Relaxed point defects in CdInPS (R3m)

Each is one defect in a periodic cell, named by the atoms that it adds and removes. Nearby atoms may have rearranged, and its site needn't be the most stable one. Unless it was free, the lattice is the bulk crystal's, which may come from another functional.

Fe in place of one In atom (Cd12FeIn11P12S12, charge -1, atomic moments summing to 3.6 μB), loosely relaxed in r2SCAN+rVV10:
48
Lattice="-8.2957 2.3947 -6.7905 -2.0739 -8.3816 -6.7905 -10.3696 1.1974 6.7905" pbc="T T T"
P -10.347 -5.981 -11.062
In -10.367 -3.579 -10.26
S -8.292 0.006 -7.751
S -4.136 -7.189 -7.748
S -14.488 -3.606 -7.724
S -10.356 -3.593 -7.729
S -6.261 -3.618 -7.714
Cd -16.603 -4.781 -6.822
Cd -14.541 -1.212 -6.786
Cd -10.364 -1.195 -6.793
Cd -12.425 -4.798 -6.722
Cd -8.328 -4.812 -6.672
P -16.562 -4.806 -4.278
P -4.167 -4.797 -4.262
P -18.66 -1.173 -4.277
P -10.365 -1.203 -4.261
P -6.235 -1.22 -4.262
P -12.443 2.397 -4.26
P -12.252 -4.91 -4.198
P -14.52 -1.204 -4.249
P -8.486 -4.906 -4.139
In -14.434 -5.97 -3.512
In -6.29 -5.961 -3.492
In -12.434 -2.469 -3.517
In -8.306 -2.476 -3.492
In -16.606 -2.409 -3.475
In -4.139 -2.395 -3.482
In -14.573 1.235 -3.518
In -10.366 1.196 -3.481
In -6.202 1.182 -3.47
Fe -10.368 -5.992 -3.331
S -10.353 -5.982 -1.027
S -12.447 -2.404 -0.961
S -14.525 1.193 -0.961
S -10.357 1.202 -0.951
S -8.292 -2.367 -0.934
S -4.153 -2.4 -0.944
S -6.213 1.204 -0.939
Cd -12.41 -7.17 -0.024
Cd -14.523 -3.596 -0.011
Cd -10.366 -3.614 -0.031
Cd -16.596 -0.007 -0.011
Cd -12.444 -0.003 -0.032
Cd -4.14 0.001 -0.001
Cd -8.292 0.015 0.068
P -12.442 -0.003 2.507
P -8.3 0.219 2.591
In -10.31 -1.142 3.276

Fe in place of one In atom (Cd12FeIn11P12S12, charge +1, atomic moments summing to 3.6 μB), relaxed in r2SCAN+rVV10:
48
Lattice="-8.2957 2.3947 -6.7905 -2.0739 -8.3816 -6.7905 -10.3696 1.1974 6.7905" pbc="T T T"
P -10.324 -5.967 -11.069
In -10.4 -3.568 -10.264
S -4.106 -7.179 -7.747
S -14.489 -3.606 -7.701
S -10.366 -3.573 -7.733
S -6.277 -3.629 -7.717
S -8.266 0.028 -7.746
Cd -16.588 -4.806 -6.813
Cd -12.403 -4.803 -6.757
Cd -8.351 -4.826 -6.764
Cd -4.172 -4.786 -6.806
Cd -14.513 -1.199 -6.785
Cd -10.344 -1.178 -6.8
Cd -6.227 -1.228 -6.807
P -16.556 -4.823 -4.275
P -4.213 -4.793 -4.266
P -6.255 -1.262 -4.268
P -18.672 -1.155 -4.271
P -10.385 -1.195 -4.265
P -12.446 2.371 -4.266
P -12.226 -4.886 -4.207
P -8.469 -4.899 -4.187
P -14.541 -1.217 -4.247
In -14.45 -5.993 -3.479
In -16.633 -2.424 -3.469
In -12.459 -2.434 -3.485
In -4.157 -2.404 -3.457
In -14.554 1.196 -3.485
In -10.342 1.208 -3.481
In -6.212 1.15 -3.475
Fe -10.362 -5.987 -3.36
In -6.289 -6.034 -3.433
In -8.366 -2.44 -3.433
S -10.315 -5.958 -1.075
S -12.458 -2.402 -0.953
S -14.528 1.182 -0.954
S -8.29 -2.37 -0.909
S -4.134 -2.391 -0.936
S -10.35 1.206 -0.948
S -6.201 1.185 -0.944
Cd -12.391 -7.157 -0.025
Cd -10.38 -3.587 -0.019
Cd -12.438 0 -0.043
Cd -8.285 0.036 0.031
Cd -4.117 0.007 -0.011
P -12.432 0.003 2.5
P -8.264 0.23 2.582
In -10.338 -1.139 3.313

Fe in place of one In atom (Cd12FeIn11P12S12, charge +3, atomic moments summing to 2.1 μB), loosely relaxed in r2SCAN+rVV10:
48
Lattice="-8.2957 2.3947 -6.7905 -2.0739 -8.3816 -6.7905 -10.3696 1.1974 6.7905" pbc="T T T"
P -10.318 -5.963 -11.064
In -10.404 -3.563 -10.269
S -4.108 -7.18 -7.758
S -8.267 0.021 -7.759
S -14.488 -3.601 -7.66
S -10.351 -3.576 -7.726
S -6.274 -3.629 -7.697
Cd -16.579 -4.812 -6.816
Cd -12.373 -4.819 -6.831
Cd -8.337 -4.816 -6.772
Cd -4.189 -4.8 -6.795
Cd -14.485 -1.181 -6.771
Cd -10.344 -1.178 -6.812
Cd -6.248 -1.237 -6.796
P -16.552 -4.809 -4.279
P -4.219 -4.786 -4.259
P -6.251 -1.265 -4.26
P -18.655 -1.17 -4.278
P -10.366 -1.201 -4.276
P -12.447 2.398 -4.274
P -12.139 -4.972 -4.209
P -8.511 -4.911 -4.153
P -14.539 -1.214 -4.24
In -14.474 -6.032 -3.473
In -6.209 1.148 -3.478
In -10.343 1.212 -3.504
Fe -10.336 -5.973 -3.371
In -6.263 -6.038 -3.398
In -16.62 -2.421 -3.441
In -12.428 -2.388 -3.449
In -8.357 -2.403 -3.399
In -4.165 -2.407 -3.431
In -14.503 1.202 -3.448
S -10.365 -5.994 -1.179
S -10.378 1.192 -0.956
S -12.461 -2.439 -0.946
S -8.287 -2.369 -0.87
S -4.123 -2.384 -0.924
S -14.561 1.195 -0.945
S -6.196 1.201 -0.934
Cd -12.467 -0.019 -0.071
Cd -10.379 -3.582 -0.026
Cd -4.115 0.008 -0.021
Cd -8.286 0.073 -0.042
P -12.448 -0.01 2.469
P -8.304 0.346 2.586
In -10.382 -1.152 3.316
Cd -10.37 1.189 6.773

Fe in place of one In atom (Cd12FeIn11P12S12, charge -3, atomic moments summing to 2.1 μB), relaxed in r2SCAN+rVV10:
48
Lattice="-8.2957 2.3947 -6.7905 -2.0739 -8.3816 -6.7905 -10.3696 1.1974 6.7905" pbc="T T T"
P -10.368 -5.992 -11.066
In -10.373 -3.591 -10.253
S -4.138 -7.195 -7.749
S -14.495 -3.618 -7.73
S -10.365 -3.603 -7.724
S -6.238 -3.607 -7.725
S -8.294 0.007 -7.748
Cd -16.639 -4.761 -6.821
Cd -10.361 -1.201 -6.791
Cd -12.441 -4.795 -6.688
Cd -8.299 -4.796 -6.667
P -16.579 -4.805 -4.272
P -4.16 -4.793 -4.261
P -18.672 -1.186 -4.274
P -14.515 -1.201 -4.256
P -10.364 -1.21 -4.252
P -6.233 -1.213 -4.26
P -12.452 2.402 -4.25
P -12.221 -4.918 -4.177
P -8.518 -4.921 -4.157
In -14.423 -5.936 -3.527
In -6.313 -5.937 -3.503
In -12.442 -2.494 -3.528
In -8.299 -2.504 -3.502
In -16.6 -2.403 -3.482
In -4.126 -2.384 -3.488
In -14.601 1.243 -3.527
In -10.378 1.19 -3.472
In -6.217 1.187 -3.462
Fe -10.377 -5.993 -3.374
S -10.353 -5.984 -1.051
S -12.432 -2.398 -0.959
S -14.51 1.202 -0.96
S -8.302 -2.369 -0.939
S -4.156 -2.405 -0.947
S -10.353 1.202 -0.941
S -6.224 1.2 -0.933
Cd -12.375 -7.148 -0.038
Cd -10.364 -3.657 -0.032
Cd -14.503 -3.6 -0.016
Cd -6.26 -3.619 -0.004
Cd -16.586 0.009 -0.016
Cd -12.44 -0.004 -0.019
Cd -4.143 0.001 0.001
Cd -8.294 -0.001 0.104
P -12.419 0.008 2.526
P -8.294 0.251 2.615
In -10.273 -1.15 3.264

Fe in place of one In atom (Cd12FeIn11P12S12, charge -2, atomic moments summing to 2.7 μB), relaxed in r2SCAN+rVV10:
48
Lattice="-8.2957 2.3947 -6.7905 -2.0739 -8.3816 -6.7905 -10.3696 1.1974 6.7905" pbc="T T T"
P -10.371 -5.995 -11.06
In -10.366 -3.59 -10.26
S -4.143 -7.195 -7.745
S -14.498 -3.611 -7.737
S -10.363 -3.604 -7.73
S -6.236 -3.606 -7.733
S -8.298 0.002 -7.746
Cd -16.637 -4.761 -6.825
Cd -14.554 -1.223 -6.788
Cd -10.365 -1.206 -6.783
Cd -12.446 -4.792 -6.678
Cd -8.304 -4.798 -6.667
P -16.574 -4.803 -4.274
P -4.155 -4.795 -4.261
P -18.668 -1.182 -4.275
P -14.51 -1.198 -4.251
P -6.229 -1.208 -4.262
P -12.228 -4.913 -4.171
P -8.51 -4.916 -4.164
P -10.363 -1.212 -4.248
P -12.452 2.405 -4.248
In -14.422 -5.937 -3.527
In -6.311 -5.932 -3.513
In -12.442 -2.494 -3.533
In -8.291 -2.505 -3.514
In -16.596 -2.4 -3.494
In -4.127 -2.386 -3.495
In -14.6 1.241 -3.534
In -10.382 1.188 -3.468
In -6.211 1.193 -3.469
Fe -10.36 -5.987 -3.367
S -10.364 -5.989 -1.032
S -12.436 -2.396 -0.962
S -4.154 -2.404 -0.951
S -14.511 1.197 -0.963
S -8.299 -2.376 -0.947
S -10.354 1.202 -0.935
S -6.223 1.202 -0.938
Cd -12.387 -7.157 -0.029
Cd -10.365 -3.653 -0.035
Cd -14.507 -3.599 -0.013
Cd -16.589 0.005 -0.013
Cd -12.443 -0.003 -0.013
Cd -4.149 0 0.008
Cd -8.296 -0.007 0.11
P -12.419 0.008 2.529
P -8.29 0.242 2.616
In -10.273 -1.147 3.262

Fe in place of one In atom (Cd12FeIn11P12S12, atomic moments summing to 4.3 μB), loosely relaxed in r2SCAN+rVV10:
48
Lattice="-8.2957 2.3947 -6.7905 -2.0739 -8.3816 -6.7905 -10.3696 1.1974 6.7905" pbc="T T T"
P -10.338 -5.973 -11.066
In -10.375 -3.574 -10.26
S -8.286 0.013 -7.751
S -4.128 -7.185 -7.749
S -14.483 -3.609 -7.698
S -10.358 -3.585 -7.727
S -6.263 -3.62 -7.716
Cd -16.601 -4.791 -6.821
Cd -4.165 -4.794 -6.799
Cd -14.527 -1.204 -6.785
Cd -10.361 -1.186 -6.798
Cd -6.234 -1.214 -6.801
Cd -12.405 -4.808 -6.743
Cd -8.329 -4.811 -6.715
P -16.561 -4.814 -4.28
P -4.182 -4.801 -4.261
P -18.662 -1.169 -4.279
P -14.536 -1.212 -4.251
P -10.372 -1.2 -4.266
P -6.242 -1.231 -4.262
P -12.44 2.388 -4.265
P -12.254 -4.902 -4.194
P -8.441 -4.878 -4.161
In -14.45 -5.993 -3.496
In -6.265 -5.998 -3.452
In -16.617 -2.418 -3.471
In -12.441 -2.44 -3.494
In -8.324 -2.434 -3.455
In -4.149 -2.402 -3.472
In -14.549 1.215 -3.493
In -10.353 1.202 -3.484
In -6.206 1.172 -3.47
Fe -10.348 -5.983 -3.374
S -10.351 -5.981 -1.079
S -12.453 -2.411 -0.953
S -14.534 1.19 -0.953
S -10.361 1.201 -0.95
S -8.293 -2.362 -0.91
S -4.149 -2.397 -0.943
S -6.208 1.199 -0.937
Cd -12.412 -7.169 -0.026
Cd -10.373 -3.607 -0.03
Cd -12.449 -0.006 -0.041
Cd -8.292 0.038 0.046
Cd -4.132 0.001 -0.007
P -12.45 -0.007 2.496
P -8.295 0.209 2.594
In -10.34 -1.145 3.292

Fe in place of one In atom (Cd12FeIn11P12S12, charge +2, atomic moments summing to 2.9 μB), relaxed in r2SCAN+rVV10:
48
Lattice="-8.2957 2.3947 -6.7905 -2.0739 -8.3816 -6.7905 -10.3696 1.1974 6.7905" pbc="T T T"
P -10.311 -5.96 -11.061
In -10.407 -3.561 -10.267
S -4.119 -7.174 -7.748
S -14.499 -3.612 -7.687
S -10.356 -3.571 -7.726
S -6.273 -3.627 -7.711
S -8.266 0.019 -7.747
Cd -16.608 -4.813 -6.835
Cd -12.388 -4.796 -6.779
Cd -8.34 -4.82 -6.767
Cd -4.175 -4.786 -6.797
Cd -14.508 -1.198 -6.792
Cd -10.348 -1.173 -6.8
Cd -6.229 -1.23 -6.798
P -16.554 -4.816 -4.287
P -4.221 -4.787 -4.257
P -6.254 -1.272 -4.259
P -18.667 -1.157 -4.282
P -14.547 -1.224 -4.256
P -10.383 -1.185 -4.263
P -12.436 2.369 -4.264
P -12.194 -4.868 -4.185
P -8.492 -4.911 -4.174
In -14.447 -5.991 -3.477
In -16.636 -2.425 -3.458
In -12.459 -2.402 -3.476
In -6.206 1.14 -3.479
In -14.527 1.176 -3.482
In -10.331 1.215 -3.478
Fe -10.368 -5.994 -3.387
In -6.286 -6.045 -3.427
In -8.374 -2.432 -3.426
In -4.148 -2.399 -3.449
S -10.372 -5.982 -1.139
S -12.466 -2.4 -0.95
S -14.536 1.18 -0.956
S -8.298 -2.378 -0.897
S -4.133 -2.392 -0.931
S -10.338 1.21 -0.93
S -6.193 1.192 -0.939
Cd -12.436 -7.18 -0.02
Cd -10.397 -3.591 -0.037
Cd -12.439 0.006 -0.042
Cd -8.267 0.04 0.009
Cd -4.116 -0.002 -0.01
P -12.422 0.009 2.499
P -8.233 0.243 2.602
In -10.334 -1.137 3.315

Na in place of one Cd atom (Cd11In12NaP12S12, charge +1), loosely relaxed in r2SCAN+rVV10:
48
Lattice="-8.2957 2.3947 -6.7905 -2.0739 -8.3816 -6.7905 -10.3696 1.1974 6.7905" pbc="T T T"
P -9.941 -5.737 -11.282
In -10.241 -3.425 -10.228
S -4.406 -7.031 -7.787
S -10.458 -3.761 -7.753
S -8.293 -0.31 -7.793
S -14.725 -3.616 -7.73
S -6.194 -3.575 -7.699
Cd -8.266 -4.772 -6.85
Cd -10.401 -1.383 -6.885
Cd -12.636 -4.827 -6.844
Cd -16.812 -4.864 -6.667
S -19.438 -4.04 -6.462
P -10.261 -1.152 -4.354
P -12.352 2.468 -4.354
P -12.4 -4.71 -4.292
P -8.184 -4.725 -4.294
P -14.438 -1.151 -4.281
P -16.438 -4.718 -4.215
P -4.07 -4.74 -4.23
P -6.14 -1.154 -4.228
P -18.527 -1.101 -4.218
In -10.294 -5.944 -3.941
In -10.227 1.283 -3.695
In -6.141 -5.957 -3.452
In -12.345 -2.297 -3.487
In -8.231 -2.338 -3.452
In -4.055 -2.342 -3.455
In -14.383 1.234 -3.487
In -14.427 -5.964 -3.434
In -16.494 -2.337 -3.416
In -6.013 1.227 -3.438
S -10.32 1.226 -1.135
S -12.415 -2.394 -0.963
S -14.504 1.221 -0.962
S -6.411 1.206 -0.963
S -8.423 -2.56 -0.94
S -4.135 -2.386 -0.921
Na -0.966 -0.566 -0.059
Cd -8.424 -0.146 -0.054
Cd -12.388 0.033 -0.073
Cd -4.322 0.07 -0.093
Cd -14.496 -3.558 0.029
Cd -6.241 -3.601 -0.03
Cd -16.552 0.002 0.031
Cd -10.546 -3.749 0.122
P -8.206 -0.003 2.498
P -12.354 0.055 2.479
In -10.308 -1.13 3.352

Na in place of one Cd atom (Cd24In25NaP25S25, charge -1), relaxed in r2SCAN+rVV10:
100
Lattice="10.3696 5.9869 -6.7905 10.3696 -5.9869 6.7905 0 -11.9737 -6.7905" pbc="T T T"
P 10.371 -5.992 -11.093
In 8.346 -7.158 -10.244
In 12.398 -7.158 -10.25
In 10.373 -3.653 -10.25
S 2.2 -10.708 -7.774
S 18.561 -10.716 -7.764
S 10.372 3.47 -7.765
S 6.254 -10.776 -7.729
S 10.375 -10.77 -7.727
S 14.497 -10.782 -7.727
S 4.166 -7.161 -7.73
S 8.291 -7.188 -7.705
S 12.46 -7.192 -7.708
S 16.582 -7.163 -7.73
S 6.231 -3.593 -7.726
S 10.373 -3.577 -7.708
S 14.514 -3.596 -7.731
S 8.282 -0.017 -7.728
S 12.459 -0.022 -7.731
Cd 4.161 -11.961 -6.795
Cd 8.311 -11.976 -6.782
Cd 16.593 -11.962 -6.787
Cd 2.094 -8.384 -6.795
Cd 6.217 -8.387 -6.784
Cd 10.376 -8.375 -6.786
Cd 14.531 -8.392 -6.785
Cd 18.649 -8.389 -6.788
Cd 4.156 -4.78 -6.782
Cd 8.306 -4.79 -6.785
Cd 12.44 -4.794 -6.789
Cd 16.587 -4.782 -6.783
Cd 6.217 -1.204 -6.781
Cd 10.37 -1.184 -6.786
Cd 14.524 -1.208 -6.783
Cd 8.309 2.388 -6.787
Cd 12.431 2.382 -6.79
P 4.138 -11.986 -4.258
P 8.299 -11.985 -4.253
P 12.443 -11.986 -4.253
P 16.606 -11.985 -4.252
P 2.062 -8.393 -4.259
P 6.216 -8.39 -4.253
P 10.373 -8.388 -4.253
P 14.528 -8.392 -4.254
P 18.681 -8.392 -4.253
P 4.144 -4.789 -4.252
P 8.295 -4.788 -4.252
P 12.448 -4.79 -4.256
P 16.598 -4.788 -4.253
P 6.215 -1.196 -4.252
P 10.37 -1.188 -4.254
P 14.526 -1.198 -4.253
P 8.297 2.409 -4.252
P 12.448 2.407 -4.254
In 6.209 -13.173 -3.469
In 10.37 -13.195 -3.465
In 14.532 -13.174 -3.468
In 4.134 -9.592 -3.478
In 8.293 -9.587 -3.471
In 12.451 -9.589 -3.47
In 16.609 -9.59 -3.471
In 2.07 -6.005 -3.469
In 6.218 -5.993 -3.471
In 10.372 -5.989 -3.471
In 14.524 -5.994 -3.472
In 18.672 -6.002 -3.466
In 4.133 -2.39 -3.465
In 8.296 -2.388 -3.47
In 12.445 -2.39 -3.472
In 16.609 -2.389 -3.465
In 6.231 1.207 -3.468
In 10.372 1.213 -3.473
In 14.512 1.204 -3.466
S 10.37 -13.183 -0.941
S 8.296 -9.576 -0.942
S 12.447 -9.58 -0.941
S 6.227 -5.992 -0.942
S 10.37 -5.989 -0.944
S 14.514 -5.993 -0.943
S 4.142 -2.392 -0.941
S 8.3 -2.395 -0.941
S 12.438 -2.398 -0.942
S 16.6 -2.391 -0.942
Cd 10.369 -10.795 -0.02
Cd 8.299 -7.185 0.014
Cd 12.44 -7.188 0.01
Cd 6.209 -3.588 -0.019
Cd 10.367 -3.599 0.012
Cd 14.531 -3.587 -0.025
Cd 12.436 -0.005 0.008
P 10.371 -10.8 2.502
P 8.312 -7.18 2.536
P 12.43 -7.181 2.534
P 6.206 -3.586 2.503
P 10.371 -3.613 2.536
P 14.538 -3.585 2.496
In 10.371 -8.421 3.337
In 8.267 -4.777 3.338
In 12.477 -4.776 3.328
Na 10.389 -5.977 6.564

Mn in place of one In atom (Cd12In11MnP12S12, charge +4, atomic moments summing to 2.2 μB), loosely relaxed in r2SCAN+rVV10:
48
Lattice="-8.2957 2.3947 -6.7905 -2.0739 -8.3816 -6.7905 -10.3696 1.1974 6.7905" pbc="T T T"
P -10.319 -5.967 -11.084
In -10.405 -3.584 -10.251
S -4.122 -7.185 -7.758
S -8.28 0.015 -7.758
S -14.473 -3.6 -7.663
S -10.343 -3.575 -7.725
S -6.244 -3.611 -7.691
Cd -16.568 -4.801 -6.835
Cd -12.369 -4.808 -6.817
Cd -8.327 -4.809 -6.766
Cd -4.168 -4.81 -6.801
Cd -10.352 -1.177 -6.817
Cd -6.247 -1.214 -6.802
P -16.552 -4.782 -4.301
P -4.201 -4.803 -4.257
P -18.635 -1.173 -4.301
P -14.51 -1.196 -4.261
P -10.379 -1.193 -4.271
P -6.256 -1.245 -4.256
P -12.44 2.379 -4.271
P -12.203 -4.951 -4.203
P -8.469 -4.893 -4.156
In -14.494 -6.043 -3.472
In -4.171 -2.415 -3.456
In -6.226 1.152 -3.456
Mn -10.333 -5.965 -3.371
In -6.266 -6.042 -3.393
In -16.635 -2.425 -3.412
In -12.45 -2.45 -3.449
In -8.362 -2.411 -3.396
In -14.565 1.216 -3.446
In -10.368 1.194 -3.447
S -10.346 -5.978 -1.168
S -12.449 -2.425 -0.943
S -8.276 -2.358 -0.873
S -4.133 -2.389 -0.938
S -14.543 1.201 -0.94
S -10.36 1.197 -0.928
S -6.188 1.208 -0.931
Cd -12.459 -0.015 -0.072
Cd -10.364 -3.574 -0.046
Cd -6.189 -3.577 -0.012
Cd -4.116 -0.001 -0.025
Cd -8.269 0.067 -0.026
P -12.468 -0.019 2.47
P -8.311 0.289 2.589
In -10.4 -1.155 3.316
Cd -10.363 1.196 6.743

Mn in place of one In atom (Cd12In11MnP12S12, charge +2, atomic moments summing to 2.3 μB), loosely relaxed in r2SCAN+rVV10:
48
Lattice="-8.2957 2.3947 -6.7905 -2.0739 -8.3816 -6.7905 -10.3696 1.1974 6.7905" pbc="T T T"
P -10.316 -5.962 -11.065
In -10.391 -3.561 -10.271
S -4.121 -7.183 -7.754
S -8.277 0.016 -7.755
S -14.483 -3.605 -7.673
S -10.351 -3.579 -7.73
S -6.274 -3.628 -7.703
Cd -16.569 -4.818 -6.813
Cd -12.375 -4.821 -6.809
Cd -8.339 -4.818 -6.76
Cd -4.184 -4.799 -6.793
Cd -14.494 -1.188 -6.771
Cd -10.352 -1.184 -6.803
Cd -6.246 -1.232 -6.795
P -16.548 -4.808 -4.278
P -4.208 -4.79 -4.258
P -6.251 -1.257 -4.259
P -18.653 -1.161 -4.276
P -10.376 -1.196 -4.268
P -12.445 2.384 -4.268
P -12.197 -4.945 -4.213
P -8.473 -4.893 -4.158
P -14.535 -1.211 -4.239
In -14.462 -6.028 -3.478
In -16.615 -2.416 -3.45
In -12.431 -2.417 -3.469
In -14.528 1.213 -3.469
In -10.339 1.213 -3.501
In -6.201 1.155 -3.481
Mn -10.335 -5.97 -3.357
In -6.257 -6.034 -3.414
In -8.353 -2.405 -3.413
In -4.162 -2.406 -3.446
S -10.356 -5.986 -1.141
S -12.463 -2.43 -0.953
S -14.554 1.19 -0.953
S -10.372 1.193 -0.958
S -8.285 -2.365 -0.881
S -4.132 -2.389 -0.93
S -6.201 1.201 -0.94
Cd -12.463 -0.016 -0.061
Cd -10.378 -3.567 -0.021
Cd -4.127 0.003 -0.013
Cd -8.287 0.07 -0.018
P -12.455 -0.013 2.478
P -8.305 0.285 2.579
In -10.372 -1.139 3.312
Cd -10.375 1.189 6.774

Mn in place of one In atom (Cd12In11MnP12S12, atomic moments summing to 3.7 μB), loosely relaxed in r2SCAN+rVV10:
48
Lattice="-8.2957 2.3947 -6.7905 -2.0739 -8.3816 -6.7905 -10.3696 1.1974 6.7905" pbc="T T T"
P -10.325 -5.966 -11.047
In -10.395 -3.557 -10.27
S -4.111 -7.183 -7.737
S -14.502 -3.612 -7.715
S -10.374 -3.569 -7.743
S -6.273 -3.626 -7.726
S -8.274 0.028 -7.738
Cd -20.701 -4.769 -6.788
Cd -16.597 -4.806 -6.797
Cd -8.351 -4.826 -6.778
Cd -4.168 -4.785 -6.807
Cd -10.354 -1.18 -6.802
Cd -6.228 -1.223 -6.809
Cd -12.417 -4.793 -6.748
P -16.54 -4.835 -4.263
P -4.214 -4.794 -4.269
P -6.253 -1.264 -4.27
P -14.555 -1.224 -4.264
P -10.385 -1.185 -4.269
P -18.671 -1.138 -4.26
P -12.434 2.367 -4.271
P -8.47 -4.899 -4.224
P -12.237 -4.838 -4.215
In -14.411 -5.978 -3.48
In -6.298 -6.026 -3.457
In -8.363 -2.453 -3.459
In -16.64 -2.43 -3.482
In -12.465 -2.416 -3.493
In -4.142 -2.398 -3.471
In -6.2 1.147 -3.482
In -14.541 1.183 -3.493
In -10.337 1.21 -3.471
Mn -10.354 -5.984 -3.324
S -10.333 -5.968 -0.996
S -6.203 1.176 -0.954
S -12.459 -2.396 -0.949
S -8.304 -2.378 -0.927
S -4.147 -2.399 -0.945
S -14.526 1.18 -0.949
S -10.352 1.206 -0.944
Cd -10.386 -3.593 -0.003
Cd -6.237 -3.602 -0.008
Cd -12.437 0.002 -0.032
Cd -8.285 0.019 0.04
Cd -4.123 0 -0.013
P -12.428 0.006 2.507
P -8.23 0.196 2.574
In -10.307 -1.116 3.31

Mn in place of one In atom (Cd12In11MnP12S12, charge -2, atomic moments summing to 3.8 μB), loosely relaxed in r2SCAN+rVV10:
48
Lattice="-8.2957 2.3947 -6.7905 -2.0739 -8.3816 -6.7905 -10.3696 1.1974 6.7905" pbc="T T T"
P -10.365 -5.99 -11.051
In -10.378 -3.588 -10.253
S -4.136 -7.192 -7.742
S -14.491 -3.608 -7.729
S -10.361 -3.601 -7.727
S -6.241 -3.607 -7.722
S -8.295 0.007 -7.744
Cd -16.599 -4.779 -6.808
Cd -10.368 -1.199 -6.801
Cd -12.434 -4.798 -6.725
Cd -8.305 -4.799 -6.7
P -16.58 -4.802 -4.265
P -4.16 -4.79 -4.27
P -18.67 -1.19 -4.267
P -14.515 -1.202 -4.262
P -10.364 -1.211 -4.267
P -6.223 -1.212 -4.272
P -12.447 2.401 -4.266
P -12.31 -4.885 -4.204
P -8.431 -4.869 -4.18
In -14.464 -5.963 -3.502
In -6.273 -5.959 -3.489
In -12.442 -2.462 -3.513
In -8.293 -2.456 -3.49
In -16.596 -2.4 -3.477
In -4.13 -2.388 -3.488
In -14.569 1.222 -3.515
In -10.381 1.186 -3.477
In -6.215 1.182 -3.463
Mn -10.371 -5.997 -3.344
S -10.352 -5.982 -0.971
S -12.437 -2.399 -0.957
S -4.153 -2.401 -0.95
S -14.514 1.2 -0.958
S -8.295 -2.369 -0.939
S -10.357 1.202 -0.95
S -6.221 1.202 -0.937
Cd -12.405 -7.168 -0.014
Cd -14.511 -3.596 -0.019
Cd -10.362 -3.612 -0.019
Cd -6.245 -3.607 -0.005
Cd -16.588 0.003 -0.02
Cd -12.44 -0.001 -0.028
Cd -4.145 -0.002 -0.009
Cd -8.296 0.007 0.065
P -12.429 0.003 2.512
P -8.306 0.153 2.587
In -10.319 -1.171 3.287

Mn in place of one In atom (Cd12In11MnP12S12, charge -4, atomic moments summing to 3.8 μB), relaxed in r2SCAN+rVV10:
48
Lattice="-8.2957 2.3947 -6.7905 -2.0739 -8.3816 -6.7905 -10.3696 1.1974 6.7905" pbc="T T T"
P -10.367 -5.991 -11.042
In -10.351 -3.582 -10.244
S -4.154 -7.188 -7.746
S -14.511 -3.605 -7.748
S -10.364 -3.599 -7.717
S -6.255 -3.617 -7.715
S -8.295 -0.013 -7.745
Cd -16.629 -4.767 -6.84
Cd -14.549 -1.221 -6.783
Cd -10.366 -1.197 -6.784
Cd -12.455 -4.779 -6.734
Cd -8.316 -4.803 -6.672
P -16.592 -4.788 -4.287
P -18.661 -1.201 -4.289
P -12.297 -4.853 -4.223
P -8.492 -4.899 -4.162
P -4.124 -4.773 -4.249
P -14.501 -1.194 -4.238
P -10.357 -1.206 -4.245
P -6.191 -1.192 -4.246
P -12.447 2.408 -4.244
In -14.453 -5.932 -3.519
In -6.289 -5.92 -3.528
In -12.428 -2.46 -3.518
In -8.271 -2.483 -3.529
In -16.593 -2.397 -3.472
In -4.095 -2.37 -3.467
In -14.561 1.234 -3.514
In -10.383 1.19 -3.458
Mn -10.404 -6.017 -3.384
In -6.201 1.203 -3.45
S -10.398 -6.009 -0.993
S -12.438 -2.4 -0.965
S -8.297 -2.39 -0.959
S -14.514 1.197 -0.963
S -4.158 -2.406 -0.931
S -10.354 1.202 -0.928
S -6.221 1.2 -0.923
Cd -10.364 -3.643 -0.053
Cd -14.509 -3.592 -0.007
Cd -16.58 -0.002 -0.004
Cd -12.445 -0.007 -0.024
Cd -4.141 -0.005 0.008
Cd -8.288 -0.023 0.057
P -12.41 0.017 2.519
P -8.277 0.139 2.569
In -10.295 -1.174 3.274
Cd -10.361 1.197 6.779

Mn in place of one In atom (Cd12In11MnP12S12, charge -3, atomic moments summing to 4.4 μB), loosely relaxed in r2SCAN+rVV10:
48
Lattice="-8.2957 2.3947 -6.7905 -2.0739 -8.3816 -6.7905 -10.3696 1.1974 6.7905" pbc="T T T"
P -10.362 -5.987 -11.057
In -10.38 -3.587 -10.248
S -4.14 -7.192 -7.745
S -14.492 -3.612 -7.723
S -10.363 -3.603 -7.723
S -6.25 -3.611 -7.721
S -8.297 0.005 -7.746
Cd -16.606 -4.781 -6.819
Cd -10.366 -1.2 -6.802
Cd -12.432 -4.798 -6.728
Cd -8.307 -4.8 -6.697
P -16.585 -4.8 -4.273
P -4.159 -4.787 -4.269
P -18.671 -1.192 -4.274
P -14.516 -1.203 -4.262
P -10.358 -1.211 -4.263
P -6.219 -1.211 -4.27
P -12.441 2.402 -4.262
P -12.319 -4.873 -4.204
P -8.425 -4.867 -4.173
In -14.469 -5.959 -3.5
In -6.27 -5.957 -3.479
In -12.442 -2.455 -3.507
In -8.287 -2.456 -3.478
In -16.6 -2.4 -3.473
In -4.124 -2.386 -3.478
In -14.562 1.219 -3.509
In -10.374 1.186 -3.473
In -6.215 1.182 -3.457
Mn -10.375 -5.996 -3.365
S -10.355 -5.984 -0.988
S -12.441 -2.4 -0.956
S -14.515 1.195 -0.958
S -8.298 -2.369 -0.931
S -4.153 -2.401 -0.943
S -10.354 1.202 -0.948
S -6.223 1.202 -0.933
Cd -12.405 -7.167 -0.025
Cd -14.515 -3.595 -0.022
Cd -10.366 -3.619 -0.029
Cd -6.242 -3.607 -0.009
Cd -16.59 0.001 -0.023
Cd -12.437 -0.001 -0.034
Cd -4.143 0 -0.01
Cd -8.294 0.008 0.064
P -12.425 0.007 2.509
P -8.299 0.142 2.588
In -10.318 -1.173 3.29
